Relaxed structures: In0.8125Ga0.1875As/In0.4375Al0.375Ga0.1875As on InP(001)

Each layer is strained to the substrate's lattice, and an alloy is one quasirandom cell.

A superlattice of the two layers (Al11As48Ga9In28), relaxed in r2SCAN:
96
Lattice="8.3226 0 0 0 8.3226 0 0 0 35.7942" pbc="T T T"
In 8.285 4.199 0.731
In 4.2 8.292 0.736
Ga 4.205 4.205 0.761
In 8.274 8.282 0.776
As 2.175 4.167 2.148
As 2.095 0.006 2.268
As 6.154 4.274 2.286
As 6.213 8.206 2.408
In 2.124 2.126 3.788
In 6.208 2.115 3.803
In 2.112 6.207 3.79
Ga 6.197 6.2 3.837
As 8.232 6.226 5.236
As 0.009 2.086 5.314
As 4.161 2.178 5.431
As 4.239 6.145 5.354
Ga 4.177 4.176 6.861
In 8.313 4.177 6.861
In 4.173 8.306 6.869
In 8.307 8.299 6.862
As 2.183 4.176 8.32
As 6.144 4.163 8.34
As 2.087 8.318 8.439
As 6.232 0.002 8.461
In 2.123 2.124 9.98
In 6.205 2.123 9.984
In 2.122 6.207 9.975
In 6.202 6.204 9.979
As 8.317 2.099 11.52
As 0.001 6.223 11.496
As 4.173 2.176 11.641
As 4.161 6.153 11.62
Ga 4.173 4.18 13.088
In 8.305 4.175 13.106
In 4.175 8.312 13.114
In 8.299 8.308 13.076
As 2.19 4.164 14.533
As 2.066 0.006 14.644
As 6.129 4.243 14.603
As 6.246 8.23 14.717
Ga 6.2 6.202 16.12
In 2.12 2.12 16.167
In 6.205 2.11 16.155
In 2.113 6.211 16.163
As 8.201 6.125 17.568
As 8.319 2.189 17.692
As 4.278 6.241 17.683
As 4.166 2.075 17.808
Al 4.202 4.189 19.09
Al 8.276 4.193 19.087
Al 4.204 8.288 19.104
In 8.274 8.284 19.089
As 2.08 4.267 20.381
As 6.237 4.155 20.526
As 2.183 8.217 20.494
As 6.129 0.01 20.638
In 2.112 2.115 21.92
Ga 2.117 6.205 21.9
Al 6.214 6.212 21.925
Al 6.207 2.114 21.976
As 0.008 6.237 23.21
As 4.161 6.131 23.324
As 8.235 2.077 23.362
As 4.247 2.187 23.475
Al 4.169 4.215 24.875
In 8.313 4.215 24.876
In 4.17 8.266 24.875
In 8.314 8.26 24.875
As 2.187 4.257 26.34
As 6.132 4.27 26.355
As 2.082 8.226 26.453
As 6.242 8.22 26.469
In 2.117 2.114 27.874
In 6.205 2.117 27.877
Ga 2.116 6.207 27.864
Ga 6.21 6.209 27.867
As 8.314 6.131 29.202
As 4.174 6.235 29.314
As 0.002 2.184 29.399
As 4.158 2.078 29.512
Al 4.175 4.206 30.767
Al 8.308 4.213 30.755
Al 4.176 8.271 30.771
In 8.303 8.263 30.767
As 2.079 4.269 32.091
As 6.243 4.186 32.162
As 2.188 8.218 32.203
As 6.126 8.31 32.276
In 2.114 2.116 33.623
Al 6.212 2.119 33.583
Ga 2.118 6.207 33.608
Al 6.219 6.214 33.598
As 0 6.252 34.905
As 8.201 2.069 35.01
As 4.176 6.135 35.014
As 4.288 2.197 35.118
